Relaxed crystal structures

Ca12V7TcO32 (P1), relaxed in r2SCAN:
{"group": "P1", "cell": {"a": 8.826, "b": 8.971, "c": 9.447, "alpha": 108.69, "beta": 109.37, "gamma": 77.58}, "sites": [["Ca", "1a", 0, 0, 0], ["Ca", "1a", 0.219, 0.1827, 0.7921], ["Ca", "1a", 0.3139, 0.3044, 0.1886], ["Ca", "1a", 0.273, 0.724, 0.4338], ["Ca", "1a", 0.4735, 0.9518, 0.2735], ["Ca", "1a", 0.558, 0.0322, 0.6637], ["Ca", "1a", 0.5196, 0.4676, -0.061], ["Ca", "1a", 0.7195, 0.6908, 0.7741], ["Ca", "1a", 0.8294, 0.7641, 0.1642], ["Ca", "1a", 0.7811, 0.2318, 0.5033], ["Ca", "1a", 0.9652, 0.4253, 0.2554], ["Ca", "1a", 0.0723, 0.523, 0.6425], ["Tc", "1a", 0.1777, 0.6266, 0.0462], ["V", "1a", 0.3714, 0.8174, 0.8875], ["V", "1a", 0.4077, 0.3735, 0.5707], ["V", "1a", 0.6322, 0.6004, 0.391], ["V", "1a", 0.6508, 0.1193, 0.0545], ["V", "1a", 0.8835, 0.3442, 0.8755], ["V", "1a", 0.9055, 0.892, 0.5641], ["V", "1a", 0.1232, 0.093, 0.377], ["O", "1a", 0.5699, 0.1382, 0.202], ["O", "1a", 0.9698, 0.3793, 0.7533], ["O", "1a", 0.0074, 0.0506, 0.6323], ["O", "1a", 0.4819, 0.4883, 0.3318], ["O", "1a", 0.5041, 0.1749, -0.0981], ["O", "1a", 0.0394, 0.2617, 1.0054], ["O", "1a", 0.2612, -0.0067, 0.9496], ["O", "1a", 0.29, 0.4266, -0.0016], ["O", "1a", 0.8312, 0.8831, 0.7078], ["O", "1a", 0.2039, 0.1221, 0.2469], ["O", "1a", 0.2961, 0.7715, 0.1941], ["O", "1a", 0.7439, 0.2205, 0.7647], ["O", "1a", 0.7534, 0.9369, 0.4081], ["O", "1a", 0.2746, 0.0195, 0.5162], ["O", "1a", 0.5455, 0.7868, 0.4689], ["O", "1a", 0.5061, 0.1983, 0.4819], ["O", "1a", 0.0952, 0.5895, 0.195], ["O", "1a", 0.4288, 0.8236, 0.7339], ["O", "1a", 0.5413, 0.5015, 0.6869], ["O", "1a", 0.9972, 0.9569, 0.2665], ["O", "1a", 0.987, 0.7137, -0.0635], ["O", "1a", 0.5375, 0.7831, 1.0353], ["O", "1a", 0.786, 0.5171, 0.9666], ["O", "1a", 0.7395, 0.9335, -0.0174], ["O", "1a", 0.3256, 0.3388, 0.6948], ["O", "1a", 0.711, 0.5869, 0.2428], ["O", "1a", 0.7985, 0.2358, 0.1137], ["O", "1a", 0.2653, 0.6601, 0.8555], ["O", "1a", 0.2455, 0.4544, 0.4443], ["O", "1a", 0.7825, 0.5339, 0.5358], ["O", "1a", 0.0109, 0.2711, 0.4439], ["O", "1a", 1.0256, 0.7195, 0.5038]]}

Ca12V7WO32 (P1), relaxed in r2SCAN:
{"group": "P1", "cell": {"a": 8.974, "b": 8.981, "c": 9.54, "alpha": 110.76, "beta": 111.52, "gamma": 76.04}, "sites": [["Ca", "1a", 0, 0, 0], ["Ca", "1a", 0.2152, 0.176, 0.8065], ["Ca", "1a", 0.3036, 0.2596, 0.2046], ["Ca", "1a", 0.2354, 0.7388, 0.5532], ["Ca", "1a", 0.4565, 0.9499, 0.3492], ["Ca", "1a", 0.5664, 0.0363, 0.7417], ["Ca", "1a", 0.5295, 0.4589, 0.038], ["Ca", "1a", 0.6852, 0.6778, 0.8088], ["Ca", "1a", 0.7896, 0.7729, 0.2037], ["Ca", "1a", 0.7428, 0.2418, 0.5059], ["Ca", "1a", 0.9462, 0.4335, 0.3247], ["Ca", "1a", 0.0211, 0.5333, 0.7173], ["W", "1a", 0.1613, 0.6107, 0.1242], ["V", "1a", 0.3578, 0.8301, 0.9247], ["V", "1a", 0.381, 0.3843, 0.6074], ["V", "1a", 0.5839, 0.6069, 0.4085], ["V", "1a", 0.6492, 0.1076, 0.1232], ["V", "1a", 0.8682, 0.3363, 0.9308], ["V", "1a", 0.8859, 0.8767, 0.617], ["V", "1a", 0.1002, 0.0934, 0.4249], ["O", "1a", 0.6184, 0.0381, 0.2546], ["O", "1a", 0.834, 0.4178, 0.7737], ["O", "1a", 0.04, -0.0135, 0.7112], ["O", "1a", 0.4466, 0.4787, 0.2737], ["O", "1a", 0.4707, 0.1971, 0.0186], ["O", "1a", 0.0763, 0.252, 0.9924], ["O", "1a", 0.2982, -0.0195, 1.0728], ["O", "1a", 0.23, 0.4709, -0.0369], ["O", "1a", 0.8593, 0.8043, 0.7508], ["O", "1a", 0.1082, 0.1608, 0.2786], ["O", "1a", 0.2691, 0.7761, 0.2162], ["O", "1a", 0.7757, 0.173, 0.9014], ["O", "1a", 0.7101, 0.9986, 0.5527], ["O", "1a", 0.2899, 0.0299, 0.5323], ["O", "1a", 0.5121, 0.7649, 0.5414], ["O", "1a", 0.4499, 0.2417, 0.459], ["O", "1a", 0.1392, 0.5422, 0.2711], ["O", "1a", 0.3864, 0.9076, 0.7954], ["O", "1a", 0.4697, 0.5474, 0.6535], ["O", "1a", 0.9901, 0.94, 0.3455], ["O", "1a", 0.9654, 0.6907, 0.0241], ["O", "1a", 0.5346, 0.7129, 0.991], ["O", "1a", 0.7984, 0.4882, 1.085], ["O", "1a", 0.7319, 0.9437, 0.0025], ["O", "1a", 0.4285, 0.3107, 0.7646], ["O", "1a", 0.6213, 0.6893, 0.2916], ["O", "1a", 0.7679, 0.252, 0.2387], ["O", "1a", 0.2067, 0.717, 0.8189], ["O", "1a", 0.1809, 0.4548, 0.5438], ["O", "1a", 0.7596, 0.5071, 0.5033], ["O", "1a", 0.0225, 0.2425, 0.5649], ["O", "1a", 0.945, 0.7194, 0.4731]]}

Ca12V7WO32 (P1), relaxed in PBE0:
{"group": "P1", "cell": {"a": 8.976, "b": 9.019, "c": 9.598, "alpha": 110.85, "beta": 111.7, "gamma": 76.2}, "sites": [["Ca", "1a", 0, 0, 0], ["Ca", "1a", 0.2187, 0.1672, 0.8137], ["Ca", "1a", 0.3117, 0.2508, 0.2095], ["Ca", "1a", 0.2534, 0.7151, 0.5566], ["Ca", "1a", 0.4654, 0.9376, 0.3441], ["Ca", "1a", 0.5693, 0.0218, 0.7367], ["Ca", "1a", 0.5353, 0.4494, 0.0381], ["Ca", "1a", 0.6975, 0.669, 0.8152], ["Ca", "1a", 0.7959, 0.7646, 0.2098], ["Ca", "1a", 0.7567, 0.2274, 0.5114], ["Ca", "1a", 0.9557, 0.4219, 0.3211], ["Ca", "1a", 0.0321, 0.5195, 0.712], ["W", "1a", 0.1636, 0.605, 0.1246], ["V", "1a", 0.3634, 0.8218, 0.9251], ["V", "1a", 0.3906, 0.3683, 0.6109], ["V", "1a", 0.5994, 0.5905, 0.412], ["V", "1a", 0.6535, 0.0998, 0.121], ["V", "1a", 0.873, 0.329, 0.9289], ["V", "1a", 0.8952, 0.8645, 0.6201], ["V", "1a", 0.1117, 0.0791, 0.4249], ["O", "1a", 0.6292, 0.0329, 0.256], ["O", "1a", 0.8502, 0.4098, 0.7762], ["O", "1a", 0.0402, -0.0176, 0.7192], ["O", "1a", 0.4644, 0.4626, 0.2838], ["O", "1a", 0.474, 0.19, 0.0231], ["O", "1a", 0.0799, 0.2464, 1.0012], ["O", "1a", 0.3011, -0.0293, 1.0694], ["O", "1a", 0.2332, 0.4641, -0.0323], ["O", "1a", 0.87, 0.7907, 0.7509], ["O", "1a", 0.1179, 0.1492, 0.2821], ["O", "1a", 0.2808, 0.7615, 0.215], ["O", "1a", 0.7759, 0.1673, 0.8887], ["O", "1a", 0.7185, 0.9784, 0.5492], ["O", "1a", 0.3005, 0.0081, 0.5227], ["O", "1a", 0.5287, 0.7383, 0.5496], ["O", "1a", 0.4619, 0.2292, 0.4655], ["O", "1a", 0.1494, 0.5354, 0.2722], ["O", "1a", 0.3891, 0.8977, 0.7955], ["O", "1a", 0.4865, 0.5268, 0.6698], ["O", "1a", 0.9948, 0.9336, 0.3438], ["O", "1a", 0.9691, 0.6894, 0.0314], ["O", "1a", 0.5404, 0.712, 0.9974], ["O", "1a", 0.8036, 0.4802, 1.0828], ["O", "1a", 0.7304, 0.9409, -0.0046], ["O", "1a", 0.4241, 0.2946, 0.7625], ["O", "1a", 0.6296, 0.6765, 0.2957], ["O", "1a", 0.7762, 0.2397, 0.224], ["O", "1a", 0.2191, 0.703, 0.8183], ["O", "1a", 0.1943, 0.4436, 0.5402], ["O", "1a", 0.7763, 0.488, 0.4976], ["O", "1a", 0.0381, 0.2263, 0.5664], ["O", "1a", 0.9594, 0.7115, 0.4796]]}

Ca12OsV7O32 (P1), relaxed in r2SCAN:
{"group": "P1", "cell": {"a": 8.961, "b": 8.869, "c": 9.359, "alpha": 109.32, "beta": 109.1, "gamma": 77.92}, "sites": [["Ca", "1a", 0, 0, 0], ["Ca", "1a", 0.2402, 0.1853, 0.7841], ["Ca", "1a", 0.2858, 0.3302, 0.1933], ["Ca", "1a", 0.2326, 0.7575, 0.4182], ["Ca", "1a", 0.4393, 0.9638, 0.2642], ["Ca", "1a", 0.5678, 0.0738, 0.6451], ["Ca", "1a", 0.5063, 0.5049, -0.0558], ["Ca", "1a", 0.6936, 0.7291, 0.7738], ["Ca", "1a", 0.8149, 0.7808, 0.1679], ["Ca", "1a", 0.7226, 0.2658, 0.4406], ["Ca", "1a", 0.9459, 0.4437, 0.2583], ["Ca", "1a", 0.0516, 0.5441, 0.6415], ["Os", "1a", 0.1538, 0.6189, 0.0154], ["V", "1a", 0.3496, 0.8437, 0.887], ["V", "1a", 0.3862, 0.4109, 0.569], ["V", "1a", 0.6172, 0.6182, 0.3902], ["V", "1a", 0.6364, 0.1423, 0.0611], ["V", "1a", 0.8773, 0.3698, 0.8681], ["V", "1a", 0.8911, 0.9183, 0.5605], ["V", "1a", 0.1099, 0.1131, 0.3876], ["O", "1a", 0.5181, 0.1429, 0.1712], ["O", "1a", 1.0228, 0.4193, 0.8119], ["O", "1a", 0.0321, 0.0414, 0.637], ["O", "1a", 0.4858, 0.4862, 0.3365], ["O", "1a", 0.5355, 0.2072, -0.1037], ["O", "1a", -0.0292, 0.2678, 1.0053], ["O", "1a", 0.2459, 0.0208, 0.9615], ["O", "1a", 0.3002, 0.4351, 0.0061], ["O", "1a", 0.8188, 0.9151, 0.7102], ["O", "1a", 0.1691, 0.148, 0.2456], ["O", "1a", 0.2655, 0.7773, 0.1765], ["O", "1a", 0.7532, 0.2588, 0.7085], ["O", "1a", 0.7328, 0.9816, 0.4166], ["O", "1a", 0.2788, 0.0469, 0.5139], ["O", "1a", 0.526, 0.8049, 0.465], ["O", "1a", 0.4739, 0.2345, 0.4641], ["O", "1a", 0.0833, 0.5831, 0.1794], ["O", "1a", 0.4008, 0.8691, 0.738], ["O", "1a", 0.514, 0.5448, 0.6874], ["O", "1a", 1.0022, 0.9561, 0.2906], ["O", "1a", 0.9677, 0.7289, -0.072], ["O", "1a", 0.517, 0.8006, 1.0279], ["O", "1a", 0.7659, 0.5396, 0.9509], ["O", "1a", 0.74, 0.958, 0.0023], ["O", "1a", 0.319, 0.3647, 0.6964], ["O", "1a", 0.6854, 0.6077, 0.2347], ["O", "1a", 0.7693, 0.2661, 0.1908], ["O", "1a", 0.2406, 0.6836, 0.8485], ["O", "1a", 0.2199, 0.4911, 0.4485], ["O", "1a", 0.7687, 0.5576, 0.5385], ["O", "1a", 0.0017, 0.2877, 0.4672], ["O", "1a", 0.9761, 0.7307, 0.4734]]}

Ca12MnV7O32 (P1), relaxed in r2SCAN:
{"group": "P1", "cell": {"a": 8.911, "b": 8.925, "c": 9.493, "alpha": 110.46, "beta": 110.78, "gamma": 75.65}, "sites": [["Ca", "1a", 0, 0, 0], ["Ca", "1a", 0.2271, 0.1725, 0.7834], ["Ca", "1a", 0.3216, 0.2648, 0.1778], ["Ca", "1a", 0.3106, 0.6883, 0.4899], ["Ca", "1a", 0.4859, 0.9261, 0.3117], ["Ca", "1a", 0.5814, 0.017, 0.7063], ["Ca", "1a", 0.4969, 0.5027, 0.0025], ["Ca", "1a", 0.7282, 0.6701, 0.7846], ["Ca", "1a", 0.8229, 0.7633, 0.1785], ["Ca", "1a", 0.8095, 0.1888, 0.4892], ["Ca", "1a", 0.9873, 0.4254, 0.3122], ["Ca", "1a", 0.0805, 0.5197, 0.7085], ["Mn", "1a", 0.1659, 0.6189, 0.0947], ["V", "1a", 0.3818, 0.8362, 0.9066], ["V", "1a", 0.4273, 0.3542, 0.5838], ["V", "1a", 0.6442, 0.5708, 0.3966], ["V", "1a", 0.6652, 0.119, 0.0944], ["V", "1a", 0.8812, 0.3348, 0.9072], ["V", "1a", 0.9281, 0.8535, 0.5835], ["V", "1a", 0.1427, 0.0711, 0.3969], ["O", "1a", 0.5931, 0.1051, 0.2342], ["O", "1a", 0.9526, 0.3424, 0.7639], ["O", "1a", 0.0332, 0.009, 0.6539], ["O", "1a", 0.4947, 0.4561, 0.3055], ["O", "1a", 0.5069, 0.1983, -0.0391], ["O", "1a", 0.0365, 0.2877, 1.0616], ["O", "1a", 0.2631, 0.0179, 0.9632], ["O", "1a", 0.2462, 0.4356, -0.0056], ["O", "1a", 0.8587, 0.8428, 0.7272], ["O", "1a", 0.2146, 0.0822, 0.2555], ["O", "1a", 0.3176, 0.7273, 0.1824], ["O", "1a", 0.7772, 0.1781, 0.838], ["O", "1a", 0.7717, 0.9025, 0.4309], ["O", "1a", 0.3004, -0.0076, 0.5309], ["O", "1a", 0.5604, 0.7564, 0.4954], ["O", "1a", 0.5459, 0.1723, 0.5275], ["O", "1a", 0.0955, 0.6071, 0.234], ["O", "1a", 0.455, 0.8429, 0.7641], ["O", "1a", 0.5328, 0.5095, 0.6521], ["O", "1a", 0.9904, 0.9596, 0.3076], ["O", "1a", 1.0103, 0.6964, -0.0378], ["O", "1a", 0.5362, 0.7873, 1.0609], ["O", "1a", 0.7619, 0.5162, 0.9633], ["O", "1a", 0.7481, 0.9337, -0.006], ["O", "1a", 0.3553, 0.3479, 0.7272], ["O", "1a", 0.7165, 0.5838, 0.2565], ["O", "1a", 0.8159, 0.2325, 0.1868], ["O", "1a", 0.2753, 0.6817, 0.8352], ["O", "1a", 0.2725, 0.4014, 0.4291], ["O", "1a", 0.8017, 0.4933, 0.5317], ["O", "1a", 0.0617, 0.2569, 0.4975], ["O", "1a", 1.0464, 0.6724, 0.524]]}

Ca12CrV7O32 (P1), relaxed in r2SCAN:
{"group": "P1", "cell": {"a": 8.914, "b": 8.924, "c": 9.503, "alpha": 110.48, "beta": 110.84, "gamma": 75.75}, "sites": [["Ca", "1a", 0, 0, 0], ["Ca", "1a", 0.1767, 0.2373, 0.8189], ["Ca", "1a", 0.27, 0.3307, 0.2132], ["Ca", "1a", 0.1914, 0.8103, 0.5088], ["Ca", "1a", 0.418, 0.983, 0.2912], ["Ca", "1a", 0.5132, 0.0741, 0.6867], ["Ca", "1a", 0.5011, 0.5002, -0.0027], ["Ca", "1a", 0.6789, 0.7372, 0.82], ["Ca", "1a", 0.7717, 0.8279, 0.2135], ["Ca", "1a", 0.69, 0.3114, 0.5074], ["Ca", "1a", 0.9199, 0.4819, 0.2922], ["Ca", "1a", 0.0134, 0.5742, 0.6865], ["Cr", "1a", 0.1194, 0.6664, 0.0909], ["V", "1a", 0.3342, 0.8821, 0.9037], ["V", "1a", 0.357, 0.4292, 0.6025], ["V", "1a", 0.5721, 0.646, 0.4141], ["V", "1a", 0.6176, 0.1655, 0.0917], ["V", "1a", 0.8338, 0.3827, 0.9049], ["V", "1a", 0.8568, 0.9288, 0.6006], ["V", "1a", 0.0723, 0.146, 0.4146], ["O", "1a", 0.5457, 0.1577, 0.2344], ["O", "1a", 0.9048, 0.3944, 0.7635], ["O", "1a", 0.0074, 0.0425, 0.6901], ["O", "1a", 0.4673, 0.49, 0.3452], ["O", "1a", 0.4619, 0.215, -0.0613], ["O", "1a", -0.0088, 0.3041, 1.0389], ["O", "1a", 0.2507, 0.0672, 1.0031], ["O", "1a", 0.2346, 0.4853, 0.0342], ["O", "1a", 0.7857, 0.9168, 0.7421], ["O", "1a", 0.144, 0.1561, 0.2726], ["O", "1a", 0.2173, 0.8255, 0.157], ["O", "1a", 0.6821, 0.2701, 0.8157], ["O", "1a", 0.6989, 1.0071, 0.4667], ["O", "1a", 0.2277, 0.0979, 0.5683], ["O", "1a", 0.4522, 0.8273, 0.4691], ["O", "1a", 0.4399, 0.2438, 0.5034], ["O", "1a", 0.0534, 0.6557, 0.2349], ["O", "1a", 0.408, 0.8952, 0.7647], ["O", "1a", 0.5077, 0.5432, 0.6936], ["O", "1a", 0.967, 0.9901, 0.3431], ["O", "1a", 0.9648, 0.712, -0.0634], ["O", "1a", 0.4906, 0.8036, 1.0388], ["O", "1a", 0.7526, 0.5685, 1.0053], ["O", "1a", 0.7356, 0.9837, 0.0341], ["O", "1a", 0.2846, 0.4169, 0.7428], ["O", "1a", 0.6438, 0.6527, 0.271], ["O", "1a", 0.7243, 0.3201, 0.1623], ["O", "1a", 0.1837, 0.7682, 0.8096], ["O", "1a", 0.1994, 0.507, 0.4679], ["O", "1a", 0.7275, 0.5991, 0.5685], ["O", "1a", -0.0464, 0.3272, 0.472], ["O", "1a", 0.9386, 0.7436, 0.4993]]}

Ca12V7ReO32 (P1), relaxed in r2SCAN:
{"group": "P1", "cell": {"a": 8.813, "b": 8.981, "c": 9.451, "alpha": 108.48, "beta": 109.26, "gamma": 77.75}, "sites": [["Ca", "1a", 0, 0, 0], ["Ca", "1a", 0.2211, 0.1829, 0.7939], ["Ca", "1a", 0.3143, 0.3077, 0.1913], ["Ca", "1a", 0.2732, 0.7252, 0.4326], ["Ca", "1a", 0.4731, 0.9529, 0.2717], ["Ca", "1a", 0.5592, 0.0338, 0.6599], ["Ca", "1a", 0.5217, 0.4641, -0.0631], ["Ca", "1a", 0.72, 0.6932, 0.7744], ["Ca", "1a", 0.8311, 0.7634, 0.1637], ["Ca", "1a", 0.7821, 0.2348, 0.505], ["Ca", "1a", 0.9652, 0.4237, 0.2515], ["Ca", "1a", 0.0733, 0.5227, 0.6383], ["Re", "1a", 0.1804, 0.6253, 0.042], ["V", "1a", 0.3711, 0.8155, 0.8869], ["V", "1a", 0.4085, 0.3754, 0.5706], ["V", "1a", 0.6346, 0.6016, 0.3925], ["V", "1a", 0.6497, 0.1186, 0.0517], ["V", "1a", 0.8856, 0.3448, 0.8751], ["V", "1a", 0.9063, 0.8954, 0.5642], ["V", "1a", 0.1234, 0.0936, 0.3767], ["O", "1a", 0.5656, 0.1385, 0.1973], ["O", "1a", 0.9745, 0.3829, 0.7562], ["O", "1a", 0.0078, 0.0542, 0.6312], ["O", "1a", 0.4847, 0.4888, 0.3334], ["O", "1a", 0.5057, 0.1718, -0.1033], ["O", "1a", 0.0403, 0.2599, 1.0036], ["O", "1a", 0.2608, -0.0096, 0.9485], ["O", "1a", 0.294, 0.4234, -0.0013], ["O", "1a", 0.832, 0.8866, 0.7082], ["O", "1a", 0.2033, 0.1234, 0.2462], ["O", "1a", 0.2973, 0.7715, 0.1937], ["O", "1a", 0.7448, 0.2231, 0.7612], ["O", "1a", 0.753, 0.94, 0.4089], ["O", "1a", 0.2761, 0.02, 0.5145], ["O", "1a", 0.547, 0.7871, 0.4693], ["O", "1a", 0.5057, 0.2015, 0.4797], ["O", "1a", 0.0992, 0.5865, 0.1934], ["O", "1a", 0.4275, 0.8215, 0.7329], ["O", "1a", 0.5422, 0.5027, 0.6883], ["O", "1a", 0.9986, 0.9566, 0.2668], ["O", "1a", 0.9855, 0.7155, -0.0619], ["O", "1a", 0.5377, 0.7816, 1.0342], ["O", "1a", 0.7884, 0.5156, 0.9683], ["O", "1a", 0.7399, 0.9335, -0.0164], ["O", "1a", 0.3261, 0.3387, 0.6936], ["O", "1a", 0.7148, 0.5881, 0.2453], ["O", "1a", 0.797, 0.236, 0.111], ["O", "1a", 0.264, 0.6578, 0.8584], ["O", "1a", 0.2452, 0.4573, 0.4459], ["O", "1a", 0.7841, 0.5356, 0.538], ["O", "1a", 0.0102, 0.2715, 0.4421], ["O", "1a", 1.0269, 0.7239, 0.5048]]}
